Relaxed point defects in CdO2NaLi (P3m1)

Each is one defect in a periodic cell, named by the atoms that it adds and removes. Nearby atoms may have rearranged, and its site needn't be the most stable one. Unless it was free, the lattice is the bulk crystal's, which may come from another functional.

One interstitial Cd atom (Cd19Li18Na18O36, charge +2), relaxed in r2SCAN:
91
Lattice="10.0834 0 0 5.0417 8.7325 0 0 0 12.6129" pbc="T T T"
Cd 10.074 5.817 0.047
Cd 5.006 2.887 0.121
Cd 8.376 2.884 0.085
Cd 11.704 2.881 0.101
Cd 6.689 5.814 0.083
Cd 13.43 5.831 0.088
Cd 8.345 8.697 0.102
Cd 11.763 8.717 0.092
Cd 15.079 8.704 0.097
O 6.684 1.945 1.343
O 10.015 1.931 1.319
O 5.028 4.815 1.334
O 11.721 4.847 1.258
O 8.421 4.86 1.255
O 6.681 7.707 1.323
O 10.058 7.726 1.257
O 3.303 1.908 1.403
O 13.407 7.74 1.357
Na 5.038 0.865 2.319
Na 3.272 3.934 2.317
Na 6.823 3.941 2.339
Na 1.538 0.888 2.365
Na 8.355 0.94 2.44
Na 10.063 3.891 2.429
Na 4.99 6.763 2.438
Na 8.402 6.768 2.428
Na 11.712 6.762 2.428
Li 5.152 2.974 3.904
Li 6.905 1.878 4.536
Li 9.955 1.926 4.489
Li 11.847 4.847 4.513
Li 5.089 5.04 4.542
Li 6.649 7.652 4.483
Li 10.119 7.838 4.516
Li 13.447 7.763 4.549
O 5.176 1.122 4.576
Cd 3.089 1.797 4.563
O 3.562 3.934 4.57
Li 8.361 4.824 4.624
O 1.314 0.753 4.682
O 6.64 3.83 4.684
O 10.147 3.843 4.854
O 11.769 6.797 4.861
O 8.402 6.861 4.853
O 8.395 0.946 4.953
O 5.017 6.798 4.951
Cd 10.11 5.839 6.371
Cd 8.391 2.838 6.498
Cd 5.108 2.944 6.493
Cd 6.661 5.85 6.498
Cd 13.437 5.867 6.483
Cd 8.335 8.509 6.544
Cd 11.803 8.698 6.486
Cd 15.098 8.714 6.512
Cd 11.533 2.968 6.551
O 3.278 1.895 7.33
O 8.386 4.838 7.516
O 10.088 7.749 7.646
O 6.683 1.919 7.674
O 5.009 4.824 7.666
O 11.754 4.865 7.651
O 13.431 7.751 7.742
O 10.032 1.923 7.785
O 6.685 7.727 7.785
Na 1.691 0.976 8.836
Na 4.969 0.97 8.788
Na 3.329 3.821 8.787
Na 6.748 3.895 8.832
Na 10.021 3.947 8.844
Na 8.429 6.707 8.841
Na 11.732 6.776 8.837
Na 8.347 0.947 8.883
Na 4.996 6.75 8.88
Li 10.055 1.926 10.839
Li 6.696 7.746 10.836
Li 13.413 7.744 10.849
Li 3.333 1.927 10.944
Li 6.673 1.935 10.877
Li 5.014 4.811 10.882
Li 8.376 4.835 10.941
Li 11.759 4.824 10.886
Li 10.057 7.773 10.89
O 5.003 0.981 11.123
O 3.348 3.847 11.123
O 6.706 3.872 11.133
O 10.067 3.867 11.113
O 8.38 6.786 11.112
O 11.749 6.786 11.127
O 1.665 0.963 11.155
O 8.368 0.954 11.17
O 5.01 6.774 11.167

One interstitial Cd atom (Cd19Li18Na18O36, charge +1, atomic moments summing to 0.6 μB), relaxed in r2SCAN:
91
Lattice="10.0834 0 0 5.0417 8.7325 0 0 0 12.6129" pbc="T T T"
Cd 5.04 2.908 0.089
Cd 8.381 2.865 0.089
Cd 11.686 2.899 0.069
Cd 6.673 5.826 0.089
Cd 10.085 5.822 0.055
Cd 13.431 5.819 0.091
Cd 8.352 8.671 0.07
Cd 11.755 8.725 0.093
Cd 15.101 8.718 0.095
O 3.317 1.915 1.244
O 8.411 4.856 1.237
O 6.694 1.942 1.347
O 10.033 1.933 1.327
O 5.03 4.825 1.341
O 11.722 4.852 1.271
O 6.69 7.721 1.329
O 10.062 7.726 1.27
O 13.417 7.747 1.324
Na 4.999 0.892 2.296
Na 3.274 3.885 2.292
Na 1.614 0.931 2.366
Na 6.816 3.935 2.355
Na 10.058 3.894 2.432
Na 8.401 6.763 2.432
Na 11.738 6.778 2.447
Na 8.381 0.931 2.455
Na 4.994 6.788 2.453
Li 5.116 2.956 3.955
O 5.195 1.096 4.541
Li 6.904 1.882 4.515
Li 9.955 1.941 4.484
O 3.546 3.956 4.536
Li 11.841 4.835 4.495
Li 5.083 5.038 4.518
Li 6.658 7.649 4.481
Li 10.108 7.837 4.498
O 1.272 0.733 4.628
Li 13.448 7.764 4.599
Cd 3.089 1.788 4.718
O 6.621 3.823 4.686
Li 8.345 4.818 4.65
O 10.116 3.856 4.847
O 8.397 6.833 4.847
O 11.76 6.79 4.857
O 8.387 0.956 4.952
O 5.02 6.787 4.952
Cd 10.114 5.839 6.375
Cd 0.001 0 6.495
Cd 8.389 2.821 6.511
Cd 5.13 2.958 6.536
Cd 13.433 5.84 6.476
Cd 6.64 5.855 6.509
Cd 11.775 8.714 6.477
Cd 11.508 2.993 6.58
Cd 8.345 8.471 6.578
O 3.286 1.897 7.362
O 8.374 4.834 7.514
O 6.69 1.919 7.725
O 5.007 4.832 7.718
O 11.746 4.873 7.697
O 10.093 7.735 7.692
O 13.435 7.756 7.684
O 10.03 1.93 7.827
O 6.688 7.721 7.827
Na 1.701 0.981 8.836
Na 4.962 0.97 8.792
Na 3.325 3.81 8.792
Na 6.753 3.899 8.839
Na 9.998 3.957 8.847
Na 8.428 6.679 8.846
Na 11.767 6.794 8.835
Na 8.352 0.919 8.869
Na 4.972 6.771 8.867
Li 6.682 1.925 10.839
Li 10.051 1.922 10.798
Li 5.008 4.824 10.843
Li 6.69 7.744 10.796
Li 11.76 4.838 10.851
Li 13.418 7.747 10.886
Li 10.07 7.766 10.854
Li 3.337 1.927 10.968
Li 8.371 4.832 10.972
O 1.652 0.954 11.136
O 5.018 0.966 11.109
O 3.345 3.864 11.109
O 6.698 3.868 11.137
O 10.064 3.869 11.116
O 8.382 6.783 11.116
O 11.752 6.786 11.126
O 8.371 0.957 11.161
O 5.014 6.773 11.16

O in place of one Na atom (Cd18Li18Na17O37, charge +1), loosely relaxed in r2SCAN:
90
Lattice="10.0834 0 0 5.0417 8.7325 0 0 0 12.6129" pbc="T T T"
Cd 8.398 2.935 0.032
Cd 5.134 2.956 0.038
Cd 6.717 0.024 0.061
Cd 3.411 0.083 0.051
Cd 3.352 5.79 0.06
Cd 10.108 5.816 0.077
Cd 1.715 2.885 0.157
O 3.488 2.001 1.147
O 10.063 1.922 1.2
O 13.479 7.764 1.214
O 6.787 1.948 1.288
O 5.114 4.948 1.272
O 8.376 4.926 1.27
O 11.773 4.853 1.31
O 10.036 7.779 1.254
O 6.628 8.352 2.301
Na 5.03 0.994 2.423
Na 10.08 3.849 2.428
Na 3.406 3.852 2.427
Na 6.747 3.896 2.449
Na 11.757 6.822 2.425
Na 8.49 0.94 2.458
Na 4.933 6.804 2.528
Na 8.413 6.842 2.483
O 1.153 0.786 2.823
Li 10.144 1.814 4.403
Li 3.291 1.88 4.408
Li 6.684 7.808 4.38
Li 6.723 1.917 4.51
Li 5.039 4.827 4.549
Li 8.398 4.824 4.537
Li 11.763 4.819 4.484
Li 10.073 7.767 4.534
Li 13.428 7.753 4.583
O 8.405 0.944 4.811
O 5.026 0.961 4.773
O 3.356 3.848 4.772
O 10.092 3.827 4.768
O 6.723 3.868 4.781
O 5.022 6.779 4.84
O 8.395 6.788 4.802
O 11.752 6.779 4.78
O 1.697 0.931 4.984
Cd 5.019 2.872 6.347
Cd 8.427 2.866 6.353
Cd 11.748 2.901 6.386
Cd 3.349 5.792 6.382
Cd 6.718 5.832 6.371
Cd 10.083 5.798 6.359
Cd 5.029 8.699 6.442
Cd 8.392 8.698 6.41
Cd 11.755 8.716 6.386
O 3.351 1.919 7.609
O 6.715 1.916 7.584
O 10.089 1.918 7.642
O 5.036 4.827 7.592
O 8.401 4.829 7.581
O 11.752 4.826 7.59
O 10.07 7.735 7.599
O 13.427 7.726 7.629
O 6.719 7.744 7.678
Na 5.04 0.946 8.722
Na 8.394 0.948 8.724
Na 6.721 3.849 8.684
Na 3.357 3.862 8.718
Na 10.073 3.866 8.72
Na 5.037 6.758 8.737
Na 8.405 6.76 8.732
Na 11.745 6.758 8.728
Na 1.696 0.974 8.766
Li 6.732 1.916 10.746
Li 5.016 4.845 10.735
Li 6.738 7.768 10.742
Li 3.396 1.985 10.844
Li 10.097 1.964 10.793
Li 8.433 4.841 10.76
Li 11.76 4.821 10.81
Li 13.407 7.739 10.783
Li 10.085 7.758 10.81
O 5.07 0.96 11.063
O 8.419 0.969 11.068
O 3.374 3.919 11.072
O 6.735 3.881 11.058
O 10.07 3.875 11.109
O 5.094 6.815 11.142
O 11.75 6.778 11.099
O 1.693 0.921 11.192
O 8.36 6.806 11.158
Cd 10.015 0.033 12.591
Cd 6.735 5.738 12.563

O in place of one Na atom (Cd18Li18Na17O37, charge -1), relaxed in r2SCAN:
90
Lattice="10.0834 0 0 5.0417 8.7325 0 0 0 12.6129" pbc="T T T"
Cd 5.095 2.927 0.046
Cd 8.354 2.932 0.044
Cd 6.73 5.764 0.046
Cd 0.051 0.009 0.139
Cd 3.32 0.015 0.141
Cd 6.732 0.012 0.097
Cd 1.689 2.866 0.135
Cd 3.372 5.811 0.095
Cd 10.078 5.804 0.096
O 3.445 1.982 1.147
O 10.004 1.981 1.13
O 6.727 7.654 1.16
O 6.724 1.927 1.349
O 5.036 4.847 1.33
O 8.412 4.844 1.338
O 11.766 4.845 1.319
O 10.084 7.758 1.304
O 13.449 7.757 1.313
Na 4.961 0.982 2.424
Na 8.494 0.985 2.423
Na 3.337 3.801 2.425
Na 10.115 3.789 2.425
Na 6.722 3.881 2.438
Na 5.093 6.843 2.422
Na 8.361 6.838 2.424
Na 11.765 6.793 2.433
O 1.658 0.995 3.679
Li 3.243 1.882 4.374
Li 10.173 1.889 4.402
Li 6.714 7.898 4.362
Li 6.717 1.924 4.465
Li 11.758 4.837 4.475
Li 5.023 4.861 4.484
Li 8.413 4.861 4.476
Li 10.067 7.77 4.486
Li 13.454 7.773 4.478
O 5.018 0.969 4.788
O 8.42 0.97 4.792
O 3.343 3.874 4.79
O 6.723 3.886 4.764
O 10.098 3.878 4.794
O 5.048 6.823 4.788
O 8.398 6.823 4.788
O 11.766 6.798 4.8
O 1.674 0.98 5.2
Cd 5.006 2.892 6.325
Cd 8.415 2.9 6.333
Cd 6.718 5.861 6.324
Cd 10.082 5.823 6.374
Cd 13.427 5.828 6.37
Cd 11.759 8.73 6.371
Cd 11.758 2.985 6.465
Cd 8.454 8.699 6.46
Cd 15.059 8.697 6.461
O 5.031 4.852 7.544
O 3.356 1.941 7.632
O 6.708 1.941 7.562
O 10.067 1.946 7.624
O 8.39 4.855 7.56
O 11.755 4.883 7.644
O 10.104 7.745 7.632
O 13.41 7.747 7.638
O 6.716 7.759 7.635
Na 6.703 3.891 8.69
Na 1.665 0.979 8.784
Na 5.048 0.978 8.758
Na 8.381 0.986 8.753
Na 3.378 3.889 8.755
Na 10.056 3.889 8.76
Na 5.041 6.768 8.752
Na 8.398 6.777 8.76
Na 11.758 6.796 8.805
Li 6.726 1.913 10.791
Li 5.025 4.861 10.81
Li 8.427 4.861 10.799
Li 3.372 1.937 10.88
Li 10.079 1.94 10.898
Li 11.769 4.832 10.854
Li 6.728 7.752 10.87
Li 10.074 7.768 10.875
Li 13.463 7.768 10.862
O 1.691 0.967 11.089
O 5.079 0.971 11.072
O 8.381 0.969 11.067
O 3.38 3.905 11.071
O 6.73 3.882 11.065
O 10.081 3.91 11.071
O 5.039 6.773 11.071
O 8.424 6.771 11.074
O 11.776 6.792 11.143

O in place of one Na atom (Cd18Li18Na17O37, charge -3), relaxed in r2SCAN:
90
Lattice="10.0834 0 0 5.0417 8.7325 0 0 0 12.6129" pbc="T T T"
Cd 8.392 2.965 0.028
Cd 11.722 2.866 0.147
Cd 3.435 5.902 0.072
Cd 9.954 5.898 0.126
Cd 11.835 8.725 0.076
Cd 4.866 2.916 0.156
O 6.929 7.557 0.405
Cd 0.295 0.115 0.872
O 6.631 1.985 1.199
O 11.754 4.898 1.219
O 9.932 2.159 1.366
O 4.984 4.821 1.41
O 8.349 4.901 1.408
O 10.083 7.848 1.36
O 13.447 7.792 1.385
O 3.251 1.907 1.518
Na 8.036 7.091 2.326
Na 11.733 6.806 2.434
Na 8.268 1.068 2.474
Na 6.714 3.852 2.478
Na 10.084 3.987 2.546
Na 5.054 1.047 2.571
Na 3.275 3.893 2.587
Na 4.972 6.709 2.631
O 6.129 8.545 2.914
Li 2.296 1.153 3.12
Li 10.289 1.045 4.051
Li 8.393 5.01 4.459
Li 6.653 7.831 4.498
Li 10.093 7.76 4.483
Li 13.515 7.784 4.54
Li 5.092 4.881 4.611
Li 11.791 5.006 4.643
Li 6.805 1.978 4.707
O 8.487 0.979 4.768
O 6.773 3.936 4.766
O 8.401 6.89 4.817
O 11.818 6.896 4.751
O 5.218 0.929 4.852
O 3.384 4.104 4.887
O 10.095 4.164 4.858
O 5.042 6.757 5.003
O 1.717 1.059 5.142
Cd 3.407 0.108 6.343
Cd 1.729 2.934 6.319
Cd 4.925 2.873 6.296
Cd 8.596 2.946 6.276
Cd 6.758 5.848 6.435
Cd 10.067 5.884 6.429
Cd 11.802 8.703 6.355
Cd 0.046 0.066 6.495
Cd 3.423 5.859 6.461
O 6.771 1.983 7.418
O 11.785 4.885 7.614
O 6.761 7.781 7.641
O 10.123 7.79 7.643
O 10.097 1.989 7.707
O 5.076 4.823 7.679
O 8.436 4.86 7.653
O 13.466 7.806 7.671
O 3.403 1.979 7.75
Na 5.143 1.014 8.711
Na 8.355 1.049 8.741
Na 6.776 3.819 8.668
Na 1.707 0.977 8.787
Na 3.342 3.932 8.77
Na 10.159 3.9 8.785
Na 5.097 6.809 8.777
Na 11.82 6.802 8.805
Na 8.409 6.857 8.751
Li 3.358 1.989 10.68
Li 5.027 4.78 10.672
Li 8.502 4.84 10.682
Li 10.195 7.754 10.762
Li 10.075 1.827 10.915
Li 6.671 1.977 10.909
O 8.701 6.678 10.95
Li 13.616 7.865 10.922
O 6.763 3.885 11.006
Li 11.756 4.874 11.006
O 4.972 6.624 11.006
O 5.032 1.007 11.062
O 8.312 1.044 11.066
O 1.747 1.106 11.096
O 10.112 3.836 11.133
O 3.404 3.854 11.149
O 11.872 6.859 11.15
Li 6.599 7.783 11.19
Cd 3.511 0.147 12.607
Cd 6.655 5.528 12.577

O in place of one Na atom (Cd18Li18Na17O37, charge -2, atomic moments summing to 0.9 μB), loosely relaxed in r2SCAN:
90
Lattice="10.0834 0 0 5.0417 8.7325 0 0 0 12.6129" pbc="T T T"
Cd 3.486 0.125 0.051
Cd 4.887 2.935 0.133
Cd 8.402 2.978 0.061
Cd 3.436 5.906 0.084
Cd 9.998 5.896 0.121
Cd 11.816 8.727 0.075
Cd 11.722 2.899 0.188
O 6.837 7.586 0.639
Cd 0.182 0.215 0.714
O 6.637 1.991 1.182
O 11.766 4.917 1.241
O 5.004 4.839 1.387
O 8.365 4.913 1.386
O 10.095 7.842 1.367
O 13.476 7.82 1.392
O 3.277 1.939 1.5
O 9.935 2.168 1.481
Na 11.773 6.82 2.446
Na 8.175 7.032 2.382
Na 8.205 1.076 2.479
Na 6.721 3.859 2.471
Na 5.101 6.77 2.534
Na 5.07 1.051 2.562
Na 3.303 3.937 2.578
Na 10.088 4.042 2.576
O 6.287 8.638 2.925
Li 2.41 1.279 3.105
Li 10.227 1.224 3.975
Li 8.4 4.963 4.495
Li 10.114 7.738 4.486
Li 6.695 7.76 4.523
Li 13.5 7.759 4.511
Li 5.078 4.881 4.576
Li 11.785 4.99 4.649
O 8.488 0.959 4.748
Li 6.803 1.947 4.714
O 5.207 0.904 4.849
O 6.762 3.917 4.769
O 8.422 6.848 4.808
O 11.816 6.872 4.769
O 3.372 4.074 4.884
O 10.103 4.108 4.882
O 5.051 6.758 4.923
O 1.693 0.987 4.98
Cd 3.41 0.075 6.312
Cd 1.717 2.898 6.273
Cd 4.934 2.872 6.27
Cd 8.569 2.932 6.293
Cd 0.021 0.038 6.431
Cd 3.419 5.847 6.447
Cd 6.75 5.806 6.435
Cd 11.793 8.68 6.372
Cd 10.068 5.863 6.455
O 6.763 1.966 7.424
O 11.782 4.868 7.611
O 6.762 7.772 7.576
O 3.363 1.95 7.665
O 10.119 1.959 7.657
O 5.067 4.817 7.668
O 8.431 4.848 7.685
O 10.109 7.779 7.671
O 13.476 7.788 7.668
Na 5.105 1.029 8.696
Na 8.368 1.039 8.733
Na 6.752 3.808 8.679
Na 3.335 3.895 8.738
Na 1.697 0.936 8.779
Na 10.159 3.868 8.776
Na 5.123 6.807 8.776
Na 11.821 6.793 8.803
Na 8.388 6.857 8.781
Li 3.325 1.976 10.749
Li 5.014 4.795 10.683
Li 8.483 4.854 10.693
Li 10.14 7.766 10.767
Li 10.074 1.868 10.9
Li 6.676 1.971 10.919
Li 13.597 7.858 10.905
O 6.753 3.887 11.017
Li 11.77 4.87 10.976
O 4.993 6.656 11.041
O 8.582 6.728 11.044
O 5.008 1.005 11.071
O 8.344 1.043 11.1
O 3.385 3.855 11.135
O 10.107 3.856 11.147
O 1.704 1.071 11.163
O 11.837 6.858 11.159
Li 6.597 7.789 11.258
Cd 6.684 5.567 12.571

O in place of one Li atom (Cd18Li17Na18O37, charge -1), relaxed in r2SCAN:
90
Lattice="10.0834 0 0 5.0417 8.7325 0 0 0 12.6129" pbc="T T T"
Cd 3.345 0.031 0.133
Cd 6.741 0.011 0.074
Cd 1.72 2.934 0.102
Cd 5.031 2.906 0.095
Cd 8.413 2.949 0.055
Cd 6.757 5.842 0.103
Cd 10.103 5.793 0.132
Cd 13.435 5.815 0.095
Cd 5.08 8.723 0.056
O 10.101 1.95 1.171
O 6.733 1.957 1.26
O 8.424 4.845 1.347
O 5.057 4.86 1.287
O 6.727 7.783 1.349
O 10.094 7.768 1.277
O 13.465 7.762 1.26
O 3.359 1.942 1.379
O 11.765 4.848 1.379
Na 8.481 1.015 2.4
Na 6.735 3.882 2.444
Na 5.047 6.803 2.444
Na 5.096 0.948 2.476
Na 3.39 3.898 2.479
Na 8.427 6.806 2.472
Na 11.772 6.85 2.476
Na 1.551 1.033 2.594
Na 10.074 3.737 2.593
O 7.715 0.578 4.407
Li 3.401 1.946 4.522
Li 6.555 2.01 4.533
Li 5.079 4.873 4.547
Li 8.419 4.907 4.528
Li 11.787 4.883 4.522
Li 13.42 7.59 4.534
Li 6.778 7.749 4.528
O 9.019 1.321 4.635
Li 10.06 7.748 4.555
O 4.987 0.974 4.828
O 3.402 3.905 4.806
O 6.737 3.907 4.782
O 11.742 6.744 4.828
O 5.07 6.793 4.783
O 8.402 6.793 4.802
O 1.887 0.901 4.908
O 10.125 4.097 4.908
Cd 0.099 0.091 6.294
Cd 8.532 2.95 6.291
Cd 11.709 2.879 6.296
Cd 3.388 0.027 6.423
Cd 5.021 2.934 6.425
Cd 3.37 5.795 6.424
Cd 6.76 5.844 6.416
Cd 10.12 5.832 6.424
Cd 11.724 8.71 6.389
O 6.776 1.959 7.507
O 13.487 7.8 7.508
O 10.114 1.958 7.647
O 5.071 4.869 7.648
O 8.42 4.861 7.643
O 6.74 7.772 7.645
O 3.384 1.977 7.668
O 11.807 4.852 7.668
O 10.099 7.771 7.667
Na 1.704 0.992 8.74
Na 8.432 0.988 8.689
Na 6.772 3.855 8.727
Na 10.113 3.892 8.74
Na 5.044 6.849 8.728
Na 5.097 1.002 8.753
Na 3.381 3.892 8.78
Na 8.423 6.803 8.774
Na 11.819 6.824 8.752
Li 3.375 1.935 10.802
Li 10.102 1.952 10.833
Li 5.079 4.873 10.831
Li 8.422 4.876 10.804
Li 11.766 4.867 10.802
Li 6.752 7.767 10.802
Li 6.744 1.954 10.851
Li 10.082 7.762 10.868
Li 13.467 7.776 10.852
O 1.72 0.974 11.102
O 5.062 0.993 11.108
O 8.414 0.979 11.054
O 3.381 3.895 11.141
O 6.754 3.9 11.096
O 10.104 3.917 11.102
O 5.071 6.813 11.096
O 8.412 6.8 11.14
O 11.792 6.801 11.108

O in place of one Cd atom (Cd17Li18Na18O37, charge -2), loosely relaxed in r2SCAN:
90
Lattice="10.0834 0 0 5.0417 8.7325 0 0 0 12.6129" pbc="T T T"
Cd 5.013 2.922 0.071
Cd 10.066 5.831 0.063
Cd 1.595 2.731 0.212
Cd 3.467 5.973 0.206
Cd 11.834 8.567 0.345
Cd 8.576 2.925 0.352
O 11.782 4.834 1.126
O 6.7 7.769 1.054
O 3.388 1.902 1.334
O 6.74 1.923 1.271
O 5.084 4.835 1.335
O 8.385 4.904 1.376
O 10.025 7.746 1.374
O 13.294 7.599 1.848
O 10.14 2.142 1.857
Na 1.701 0.815 2.362
Na 8.448 0.934 2.436
Na 5.066 0.978 2.425
Na 3.327 3.899 2.382
Na 6.727 3.852 2.426
Na 5.181 6.843 2.36
Na 8.281 6.861 2.374
Na 10.15 4.16 2.533
Na 11.552 6.593 2.535
Li 10.137 2 4.14
Li 13.417 7.671 4.144
Li 3.363 1.911 4.416
Li 5.064 4.857 4.413
Li 6.739 1.927 4.55
Li 8.397 4.882 4.463
Li 10.053 7.749 4.462
Li 6.758 7.736 4.595
O 1.721 0.954 4.742
Li 11.798 4.826 4.685
O 5.077 6.767 4.741
O 5.04 0.953 4.765
O 8.424 0.962 4.761
O 3.398 3.863 4.772
O 6.74 3.898 4.766
O 10.095 3.935 4.821
O 8.418 6.788 4.753
O 11.729 6.759 4.819
Cd 10.068 0.001 6.239
Cd 8.491 2.917 6.293
Cd 11.795 8.642 6.296
Cd 3.412 0.001 6.394
Cd 1.7 2.824 6.368
Cd 5.015 2.918 6.351
Cd 3.439 5.836 6.367
Cd 6.739 5.766 6.393
Cd 10.078 5.819 6.431
O 6.728 1.931 7.417
O 11.805 4.818 7.535
O 6.732 7.747 7.477
O 3.382 1.908 7.634
O 10.136 1.913 7.552
O 5.071 4.834 7.632
O 8.425 4.817 7.641
O 10.112 7.747 7.645
O 13.487 7.716 7.551
Na 8.402 0.962 8.444
Na 5.127 0.986 8.745
Na 6.749 3.797 8.746
Na 1.671 0.854 8.832
Na 10.155 3.829 8.792
Na 3.359 3.875 8.753
Na 11.841 6.747 8.793
Na 5.129 6.843 8.827
Na 8.347 6.816 8.842
O 8.413 0.962 10.485
Li 3.367 1.974 10.82
Li 8.469 4.717 10.844
Li 5.017 4.822 10.818
Li 10.228 7.766 10.841
Li 10.087 1.852 10.906
Li 13.52 7.794 10.907
Li 6.769 1.911 10.986
O 5.074 0.956 11.101
O 3.441 3.837 11.065
O 6.754 3.861 11.102
Li 11.87 4.779 11.106
O 8.665 6.639 11.106
O 1.721 1.09 11.161
O 10.097 3.767 11.19
O 4.961 6.695 11.158
O 11.869 6.845 11.188
O 8.762 0.763 11.924
Li 5.643 8.382 12.089
Cd 6.754 5.846 12.518
Cd 8.393 8.686 12.517

O in place of one Cd atom (Cd17Li18Na18O37, charge -4), relaxed in r2SCAN:
90
Lattice="10.0834 0 0 5.0417 8.7325 0 0 0 12.6129" pbc="T T T"
Cd 10.04 5.733 0.003
Cd 4.946 3.004 0.135
Cd 11.419 2.545 0.641
O 6.807 7.73 1.138
O 6.706 1.934 1.179
O 8.364 4.734 1.156
O 11.71 4.742 1.208
O 13.269 7.7 1.215
O 3.404 1.865 1.333
O 10.038 7.694 1.348
O 5.006 4.853 1.462
Na 8.772 0.989 1.93
Na 5.022 6.961 2.155
Na 6.777 3.825 2.346
Na 8.337 6.677 2.316
Na 5.142 0.927 2.361
Na 3.236 3.833 2.42
Na 11.741 6.7 2.361
Na 1.951 0.659 2.578
O 10.507 2.138 2.622
Na 9.985 4.155 2.589
Li 10.171 1.928 4.308
Li 5.049 4.892 4.258
Li 6.798 1.903 4.45
Li 10.092 7.729 4.393
Li 13.45 7.785 4.385
Li 3.386 1.929 4.489
Li 11.778 4.845 4.594
Li 8.379 4.875 4.619
Li 6.733 7.681 4.591
O 5.088 0.953 4.725
O 5.045 6.785 4.715
O 8.424 6.778 4.706
O 11.782 6.788 4.74
O 3.396 3.886 4.794
O 6.723 3.898 4.753
O 8.415 0.948 4.882
O 1.816 0.876 4.959
O 10.073 4.016 4.997
Cd 10.091 0.017 6.337
Cd 5.064 2.95 6.322
Cd 11.782 8.691 6.348
Cd 1.698 2.873 6.392
Cd 8.468 2.872 6.37
Cd 3.432 5.828 6.376
Cd 6.676 5.768 6.413
Cd 8.469 8.702 6.372
Cd 10.109 5.839 6.465
O 6.72 1.938 7.497
O 6.721 7.722 7.501
O 13.488 7.748 7.543
O 3.426 1.939 7.552
O 10.123 1.918 7.625
O 8.387 4.847 7.616
O 11.83 4.854 7.582
O 5.05 4.863 7.678
O 10.112 7.734 7.652
Na 1.761 0.886 8.734
Na 8.391 0.948 8.736
Na 6.747 3.814 8.737
Na 10.128 3.889 8.742
Na 5.079 0.953 8.755
Na 3.365 3.855 8.778
Na 8.291 6.841 8.844
Na 11.966 6.806 8.935
Na 5.076 6.96 8.944
Li 8.424 4.775 10.74
Li 10.091 7.62 10.738
O 7.804 0.845 10.793
Li 6.409 1.95 10.789
Li 5.042 4.888 10.757
O 1.919 0.923 10.908
Li 3.343 2.003 10.897
O 4.909 0.877 11.047
Li 10.391 1.87 10.971
O 10.004 3.756 10.957
O 6.662 3.881 11.007
Li 11.735 4.536 11.045
O 3.492 3.881 11.054
O 11.601 6.515 11.14
O 8.526 6.611 11.072
O 4.999 6.756 11.228
Li 13.994 8.439 11.74
Li 5.969 8.493 12.102
Cd 8.325 2.769 12.377
Cd 6.725 5.86 12.509
Cd 8.434 8.666 12.503
O 9.852 1.183 12.574
Cd 13.398 5.847 12.572
Cd 11.653 8.657 12.564

O in place of one Cd atom (Cd17Li18Na18O37, charge -1, atomic moments summing to 0.9 μB), relaxed in r2SCAN:
90
Lattice="10.0834 0 0 5.0417 8.7325 0 0 0 12.6129" pbc="T T T"
Cd 1.674 2.806 0.117
Cd 5.071 2.881 0.097
Cd 10.067 5.824 0.07
Cd 3.431 5.871 0.106
Cd 8.492 2.968 0.275
Cd 11.752 8.625 0.271
O 6.673 7.782 1.112
O 11.814 4.84 1.211
O 3.398 1.905 1.308
O 5.08 4.824 1.285
O 6.762 1.916 1.352
O 8.391 4.915 1.365
O 10.018 7.734 1.362
O 10.161 2.164 1.618
O 13.306 7.595 1.587
Na 1.69 0.876 2.36
Na 8.532 0.896 2.378
Na 5.045 0.954 2.445
Na 3.375 3.869 2.423
Na 6.727 3.884 2.441
Na 5.119 6.813 2.351
Na 8.279 6.862 2.41
Na 10.119 4.111 2.543
Na 11.605 6.673 2.535
Li 10.13 1.974 4.338
Li 13.442 7.705 4.353
Li 3.367 1.901 4.457
Li 6.757 1.918 4.5
Li 5.073 4.86 4.467
Li 8.403 4.89 4.495
Li 10.048 7.737 4.495
Li 6.755 7.736 4.567
O 1.717 0.959 4.743
O 8.448 0.953 4.735
Li 11.789 4.835 4.66
O 5.07 6.769 4.738
O 5.045 0.947 4.781
O 3.397 3.865 4.795
O 6.746 3.898 4.78
O 10.096 3.926 4.825
O 8.415 6.788 4.783
O 11.74 6.768 4.819
Cd 8.464 2.936 6.303
Cd 5.06 8.717 6.265
Cd 11.763 8.657 6.306
Cd 1.73 2.85 6.391
Cd 5.023 2.91 6.36
Cd 3.429 5.8 6.393
Cd 6.742 5.779 6.412
Cd 8.443 8.724 6.412
Cd 10.085 5.816 6.455
O 6.729 1.928 7.437
O 10.136 1.919 7.514
O 6.728 7.746 7.511
O 13.482 7.714 7.514
O 11.799 4.818 7.59
O 3.386 1.903 7.658
O 5.073 4.828 7.656
O 8.424 4.824 7.658
O 10.107 7.744 7.663
Na 8.416 0.953 8.399
Na 6.756 3.795 8.744
Na 1.656 0.864 8.833
Na 5.132 0.977 8.754
Na 10.132 3.809 8.775
Na 3.369 3.863 8.774
Na 5.107 6.845 8.831
Na 11.847 6.775 8.773
Na 8.338 6.823 8.856
O 8.452 0.944 10.416
Li 3.404 1.954 10.819
Li 8.476 4.742 10.818
Li 5.048 4.78 10.829
Li 10.202 7.743 10.82
Li 6.817 1.887 10.905
Li 10.089 1.862 10.914
Li 11.804 4.809 10.944
Li 13.503 7.801 10.915
O 5.125 0.944 11.127
O 6.782 3.825 11.12
O 3.397 3.852 11.12
O 8.632 6.652 11.133
O 1.735 1.092 11.172
O 10.114 3.801 11.171
O 4.944 6.668 11.176
O 11.849 6.796 11.163
O 8.698 0.799 11.876
Li 5.587 8.419 12.183
Cd 6.759 5.877 12.536
Cd 8.364 8.671 12.541
